Relaxed crystal structures

MnCu2 (Fd-3m), relaxed in PBE:
{"group": "Fd-3m", "origin": 2, "cell": {"a": 6.797}, "sites": [["Mn", "8a", 0.125, 0.125, 0.125], ["Cu", "16d", 0.5, 0.5, 0.5]]}

CrCu2 (Fd-3m), relaxed in PBE:
{"group": "Fd-3m", "origin": 2, "cell": {"a": 6.828}, "sites": [["Cr", "8a", 0.125, 0.125, 0.125], ["Cu", "16d", 0.5, 0.5, 0.5]]}

MnZn2 (Fd-3m), relaxed in PBE:
{"group": "Fd-3m", "origin": 2, "cell": {"a": 7.025}, "sites": [["Mn", "8a", 0.125, 0.125, 0.125], ["Zn", "16d", 0.5, 0.5, 0.5]]}
